Relaxed structures from a DFT study of cyclo[CH(SiH)CHCHCHCH] adsorbed on Ni/Si-terminated NiSi(010) (axes b < a < c)

They can include metastable forms and reference structures, such as a clean host or a free molecule. Learned potentials proposed many of the starting structures, and made any amorphous part.

A slab (C5H6Ni40Si41), relaxed in rev-vdW-DF2 with the first 32 atoms held:
92
Lattice="11.2008 0 0 -5.6004 10.3126 0 0 0 25" pbc="T T F"
Ni 1.742 0.04 6
Ni 7.342 0.04 6
Si -0.473 0.931 6
Si 5.128 0.931 6
Ni 1.058 2.618 6
Ni 6.659 2.618 6
Si 3.273 3.509 6
Si 8.873 3.509 6
Ni 1.742 5.196 6
Ni 7.343 5.196 6
Si -0.473 6.087 6
Si 5.128 6.087 6
Ni 1.058 7.774 6
Ni 6.659 7.774 6
Si -2.328 8.666 6
Si 3.273 8.666 6
Si 2.328 1.647 7.682
Si 7.928 1.647 7.682
Ni -1.058 2.538 7.682
Ni 4.542 2.538 7.682
Si 0.473 4.225 7.682
Si 6.073 4.225 7.682
Ni -1.742 5.117 7.682
Ni 3.858 5.117 7.682
Si -3.273 6.803 7.682
Si 2.328 6.803 7.682
Ni -1.058 7.695 7.682
Ni 4.542 7.695 7.682
Si 0.473 9.382 7.682
Si 6.073 9.382 7.682
Ni -1.742 10.273 7.682
Ni 3.858 10.273 7.682
Ni 7.364 0.041 9.338
Si 5.164 0.945 9.307
Si 3.219 3.528 9.317
Si 5.167 6.107 9.318
Si -2.359 8.655 9.344
Ni 1.718 0.063 9.401
Si -0.476 0.947 9.359
Ni 1.022 2.642 9.352
Ni 6.674 2.64 9.356
Si 8.894 3.487 9.368
Ni 1.718 5.21 9.402
Ni 7.381 5.194 9.35
Si -0.466 6.067 9.351
Ni 1.058 7.777 9.35
Ni 6.669 7.785 9.368
Si 3.297 8.676 9.364
Ni 4.498 2.561 10.906
Ni -1.759 10.309 10.909
Si 7.921 1.619 11.01
Si 6.072 4.253 11.007
Ni -1.688 5.057 11.024
Ni 3.908 5.151 10.96
Si 2.381 6.839 11.007
Ni -1.07 7.659 11.001
Si 0.399 9.389 10.964
Ni 3.891 10.288 11.05
Si 2.314 1.749 11.064
Ni -1.095 2.522 11.123
Si 0.471 4.161 11.138
Si -3.245 6.721 11.065
Ni 4.56 7.684 11.057
Si 6.064 9.354 11.079
Ni 6.479 2.589 12.448
Ni 1.809 0.092 12.475
Ni 7.263 0.058 12.508
Ni 1.823 5.283 12.505
Ni 1.083 7.877 12.508
Si 5.092 0.836 12.644
Si 3.336 3.563 12.625
Ni 6.729 7.774 12.59
Si -2.341 8.681 12.609
Si 3.188 8.694 12.646
Si -0.325 0.939 12.693
Ni 7.436 5.1 12.698
Si 5.291 6.006 12.657
Si -0.32 6.154 12.667
Ni 1.187 2.736 12.843
Si 8.613 3.152 12.836
Si -1.942 5.41 14.16
C 10.378 1.393 14.498
C 9.339 2.535 14.51
C 0.493 2.096 14.777
C 0.322 3.47 14.863
C -1.139 3.824 14.993
H 1.386 1.558 15.106
H 8.465 2.292 15.135
H 10.152 0.551 15.17
H 1.103 4.152 15.204
H -2.318 6.328 15.29
H -1.31 3.991 16.077

A slab (C5H6Ni40Si41), relaxed in rev-vdW-DF2 with the first 32 atoms held:
92
Lattice="11.2008 0 0 -5.6004 10.3126 0 0 0 25" pbc="T T F"
Ni 1.742 0.04 6
Ni 7.342 0.04 6
Si -0.473 0.931 6
Si 5.128 0.931 6
Ni 1.058 2.618 6
Ni 6.659 2.618 6
Si 3.273 3.509 6
Si 8.873 3.509 6
Ni 1.742 5.196 6
Ni 7.343 5.196 6
Si -0.473 6.087 6
Si 5.128 6.087 6
Ni 1.058 7.774 6
Ni 6.659 7.774 6
Si -2.328 8.666 6
Si 3.273 8.666 6
Si 2.328 1.647 7.682
Si 7.928 1.647 7.682
Ni -1.058 2.538 7.682
Ni 4.542 2.538 7.682
Si 0.473 4.225 7.682
Si 6.073 4.225 7.682
Ni -1.742 5.117 7.682
Ni 3.858 5.117 7.682
Si -3.273 6.803 7.682
Si 2.328 6.803 7.682
Ni -1.058 7.695 7.682
Ni 4.542 7.695 7.682
Si 0.473 9.382 7.682
Si 6.073 9.382 7.682
Ni -1.742 10.273 7.682
Ni 3.858 10.273 7.682
Ni 7.358 0.04 9.342
Si -0.433 0.937 9.322
Si 5.144 0.925 9.335
Ni 6.645 2.629 9.338
Si 3.273 3.528 9.348
Si 8.837 3.53 9.319
Ni 1.752 5.211 9.347
Si -0.459 6.101 9.344
Si -2.341 8.681 9.335
Ni 1.753 0.05 9.354
Ni 1.082 2.649 9.392
Ni 7.316 5.215 9.404
Si 5.098 6.092 9.374
Ni 1.073 7.779 9.379
Ni 6.64 7.78 9.36
Si 3.275 8.643 9.368
Ni -1.055 2.561 10.922
Si 2.364 1.627 11.043
Si 7.969 1.665 10.995
Ni 4.532 2.51 11.008
Si 6.024 4.188 11.025
Ni -1.764 5.147 11.008
Si -3.257 6.844 11.034
Ni -1.077 7.727 10.993
Si 0.477 9.401 11.02
Si 6.059 9.362 11.032
Ni -1.704 10.279 11.04
Ni 3.885 10.286 10.977
Si 0.459 4.306 11.052
Ni 3.879 5.081 11.114
Si 2.322 6.728 11.097
Ni 4.519 7.676 11.09
Ni 1.006 2.655 12.45
Ni 1.047 7.843 12.546
Ni 1.732 0.061 12.563
Ni 7.368 0.105 12.552
Si -0.413 0.92 12.624
Ni 6.715 2.647 12.645
Si 8.889 3.472 12.615
Ni 7.293 5.189 12.574
Si -0.456 6.132 12.646
Ni 6.697 7.815 12.58
Si 3.194 8.704 12.627
Si 5.258 0.93 12.655
Si 3.162 3.457 12.672
Si -2.363 8.661 12.709
Ni 1.667 5.241 12.784
Si 5.118 6.174 12.785
Si 6.443 4.021 14.376
C 4.281 5.904 14.53
C 3.495 3.617 14.556
C 2.772 5.88 14.623
C 2.313 4.569 14.727
H 2.201 6.756 14.929
C 4.693 4.476 14.996
H 3.4 2.66 15.086
H 1.35 4.263 15.139
H 4.714 6.687 15.175
H 7.355 4.108 15.569
H 4.739 4.46 16.104

A slab (C5H6Ni40Si41), relaxed in rev-vdW-DF2 with the first 32 atoms held:
92
Lattice="11.2008 0 0 -5.6004 10.3126 0 0 0 25" pbc="T T F"
Ni 1.742 0.04 6
Ni 7.342 0.04 6
Si -0.473 0.931 6
Si 5.128 0.931 6
Ni 1.058 2.618 6
Ni 6.659 2.618 6
Si 3.273 3.509 6
Si 8.873 3.509 6
Ni 1.742 5.196 6
Ni 7.343 5.196 6
Si -0.473 6.087 6
Si 5.128 6.087 6
Ni 1.058 7.774 6
Ni 6.659 7.774 6
Si -2.328 8.666 6
Si 3.273 8.666 6
Si 2.328 1.647 7.682
Si 7.928 1.647 7.682
Ni -1.058 2.538 7.682
Ni 4.542 2.538 7.682
Si 0.473 4.225 7.682
Si 6.073 4.225 7.682
Ni -1.742 5.117 7.682
Ni 3.858 5.117 7.682
Si -3.273 6.803 7.682
Si 2.328 6.803 7.682
Ni -1.058 7.695 7.682
Ni 4.542 7.695 7.682
Si 0.473 9.382 7.682
Si 6.073 9.382 7.682
Ni -1.742 10.273 7.682
Ni 3.858 10.273 7.682
Ni 7.322 0.064 9.343
Si -0.446 0.961 9.322
Si 5.17 6.063 9.316
Si 3.221 8.685 9.29
Ni 1.775 0.049 9.359
Si 5.089 0.933 9.38
Ni 1.065 2.643 9.367
Ni 6.639 2.623 9.353
Si 3.265 3.493 9.362
Si 8.873 3.54 9.355
Ni 1.729 5.201 9.389
Ni 7.356 5.21 9.374
Si -0.483 6.091 9.372
Ni 1.03 7.785 9.368
Ni 6.696 7.782 9.367
Si -2.306 8.672 9.374
Ni 4.549 7.688 10.838
Ni 3.87 10.289 10.937
Si 7.943 1.657 11.006
Ni -1.073 2.559 11.004
Si 6.021 4.196 11.016
Ni 3.862 5.104 10.99
Si 2.392 6.846 10.997
Si 0.453 9.38 11.016
Si 6.026 9.418 10.965
Si 2.328 1.613 11.056
Ni 4.498 2.504 11.089
Si 0.441 4.255 11.087
Ni -1.706 5.155 11.096
Si -3.253 6.82 11.089
Ni -1.071 7.696 11.092
Ni -1.717 10.234 11.149
Ni 7.456 0.009 12.499
Ni 6.652 2.625 12.542
Ni 7.265 5.216 12.534
Ni 1.771 5.306 12.529
Ni 6.509 7.839 12.48
Ni 1.662 0.047 12.56
Ni 1.027 2.634 12.561
Si 8.746 3.492 12.605
Si 5.127 6.073 12.639
Ni 1.21 7.91 12.635
Si 3.43 8.611 12.635
Si -0.462 0.891 12.663
Si 3.137 3.515 12.669
Si 5.222 0.896 12.778
Si -0.337 6.22 12.797
Si -2.504 8.589 12.778
Si 0.487 9.522 14.266
H -2.141 5.647 14.472
C -1.351 6.418 14.462
C -1.935 7.862 14.48
H -2.883 7.829 15.055
C -0.913 8.661 15.302
H 1.377 10.083 15.346
C -0.464 6.386 15.662
H -1.369 9.489 15.87
H -0.029 5.464 16.05
C -0.23 7.623 16.14
H 0.426 7.868 16.976

A slab (C5H6Ni40Si41), relaxed in rev-vdW-DF2 with the first 32 atoms held:
92
Lattice="11.2008 0 0 -5.6004 10.3126 0 0 0 25" pbc="T T F"
Ni 1.742 0.04 6
Ni 7.342 0.04 6
Si -0.473 0.931 6
Si 5.128 0.931 6
Ni 1.058 2.618 6
Ni 6.659 2.618 6
Si 3.273 3.509 6
Si 8.873 3.509 6
Ni 1.742 5.196 6
Ni 7.343 5.196 6
Si -0.473 6.087 6
Si 5.128 6.087 6
Ni 1.058 7.774 6
Ni 6.659 7.774 6
Si -2.328 8.666 6
Si 3.273 8.666 6
Si 2.328 1.647 7.682
Si 7.928 1.647 7.682
Ni -1.058 2.538 7.682
Ni 4.542 2.538 7.682
Si 0.473 4.225 7.682
Si 6.073 4.225 7.682
Ni -1.742 5.117 7.682
Ni 3.858 5.117 7.682
Si -3.273 6.803 7.682
Si 2.328 6.803 7.682
Ni -1.058 7.695 7.682
Ni 4.542 7.695 7.682
Si 0.473 9.382 7.682
Si 6.073 9.382 7.682
Ni -1.742 10.273 7.682
Ni 3.858 10.273 7.682
Ni 1.737 0.048 9.346
Si -0.45 0.907 9.342
Si 5.152 0.952 9.329
Si 8.825 3.491 9.314
Si -0.42 6.125 9.301
Si -2.357 8.671 9.311
Ni 7.351 0.059 9.389
Ni 1.075 2.613 9.371
Ni 6.644 2.634 9.355
Si 3.28 3.5 9.36
Ni 1.77 5.203 9.354
Ni 7.32 5.199 9.364
Si 5.124 6.093 9.364
Ni 1.079 7.811 9.362
Ni 6.63 7.799 9.377
Si 3.306 8.668 9.389
Ni -1.079 2.513 10.944
Ni -1.73 5.135 10.862
Ni -1.726 10.259 10.918
Si 0.399 4.224 10.957
Ni 3.889 5.106 11.046
Si -3.254 6.814 10.967
Si 2.36 6.801 11.034
Ni -1.092 7.729 10.99
Si 0.449 9.398 11.044
Ni 3.888 10.279 11.037
Si 2.338 1.603 11.077
Si 7.913 1.705 11.103
Ni 4.522 2.52 11.07
Si 6.094 4.153 11.093
Ni 4.526 7.669 11.135
Si 6.096 9.392 11.11
Ni 7.392 0.071 12.53
Ni 0.985 2.674 12.498
Ni 7.487 5.237 12.476
Ni 1.589 5.267 12.477
Ni 6.651 7.717 12.549
Ni 1.006 7.782 12.538
Si 5.302 0.921 12.639
Si 8.947 3.521 12.627
Si 3.101 3.582 12.607
Si -0.548 6.061 12.64
Si -2.47 8.574 12.638
Si -0.378 0.892 12.658
Si 3.155 8.626 12.689
Ni 1.828 0.113 12.787
Si 5.251 5.907 12.773
Ni 6.728 2.726 12.871
Si 3.621 0.747 14.231
C 3.742 3.798 14.393
C 4.909 4.824 14.401
C 6.125 3.949 14.608
C 5.768 2.624 14.871
H 2.87 4.177 14.95
H 7.072 4.383 14.936
C 4.262 2.48 14.995
H 4.818 5.538 15.241
H 6.442 1.915 15.357
H -1.646 10.107 15.354
H 4.021 2.411 16.074

A slab (C5H6Ni40Si41), relaxed in rev-vdW-DF2 with the first 32 atoms held:
92
Lattice="11.2008 0 0 -5.6004 10.3126 0 0 0 25" pbc="T T F"
Ni 1.742 0.04 6
Ni 7.342 0.04 6
Si -0.473 0.931 6
Si 5.128 0.931 6
Ni 1.058 2.618 6
Ni 6.659 2.618 6
Si 3.273 3.509 6
Si 8.873 3.509 6
Ni 1.742 5.196 6
Ni 7.343 5.196 6
Si -0.473 6.087 6
Si 5.128 6.087 6
Ni 1.058 7.774 6
Ni 6.659 7.774 6
Si -2.328 8.666 6
Si 3.273 8.666 6
Si 2.328 1.647 7.682
Si 7.928 1.647 7.682
Ni -1.058 2.538 7.682
Ni 4.542 2.538 7.682
Si 0.473 4.225 7.682
Si 6.073 4.225 7.682
Ni -1.742 5.117 7.682
Ni 3.858 5.117 7.682
Si -3.273 6.803 7.682
Si 2.328 6.803 7.682
Ni -1.058 7.695 7.682
Ni 4.542 7.695 7.682
Si 0.473 9.382 7.682
Si 6.073 9.382 7.682
Ni -1.742 10.273 7.682
Ni 3.858 10.273 7.682
Ni 1.05 2.651 9.343
Si 3.289 3.514 9.347
Ni 1.741 5.203 9.329
Si 5.148 6.086 9.331
Ni 1.744 0.043 9.407
Ni 7.339 0.049 9.4
Si 5.136 0.942 9.357
Si -0.485 0.968 9.35
Ni 6.661 2.632 9.358
Si 8.893 3.525 9.363
Ni 7.355 5.212 9.36
Si -0.482 6.105 9.364
Ni 1.041 7.786 9.364
Ni 6.668 7.762 9.354
Si -2.317 8.657 9.374
Si 3.255 8.674 9.357
Si 5.926 9.312 10.91
Si 2.403 1.742 10.969
Si 7.961 1.7 11.024
Si 0.478 4.241 11.041
Si 6.07 4.221 11.016
Ni 3.868 5.107 10.97
Si 2.3 6.757 11.024
Ni 4.488 7.627 11.03
Ni -1.706 10.28 11.028
Ni 3.864 10.292 11.046
Ni 4.547 2.538 11.102
Ni -1.07 2.564 11.079
Ni -1.72 5.125 11.056
Si -3.26 6.828 11.098
Ni -1.089 7.682 11.114
Si 0.418 9.372 11.058
Ni 1.719 0.041 12.187
Ni 7.354 0.108 12.467
Ni 1.1 2.645 12.544
Ni 6.664 2.663 12.572
Ni 1.754 5.214 12.614
Ni 7.308 5.234 12.575
Ni 1.052 7.788 12.569
Ni 6.611 7.836 12.645
Si 3.136 8.657 12.596
Si -0.384 0.914 12.729
Si 3.245 3.527 12.712
Si 8.783 3.522 12.72
Si -0.381 6.04 12.717
Si 5.17 6.005 12.663
Si -2.389 8.756 12.747
Si 5.199 0.879 12.759
Si -4.806 9.687 14.123
H 5.931 8.151 14.174
C 4.572 0.263 14.521
C -1.966 9.325 14.569
H 5.543 0.034 14.999
H -1.494 8.506 15.133
C 3.835 1.32 15.275
C -3.267 9.81 15.311
H 4.254 2.313 15.451
C 2.632 0.907 15.706
H -3.505 9.167 16.177
H 1.925 1.523 16.265
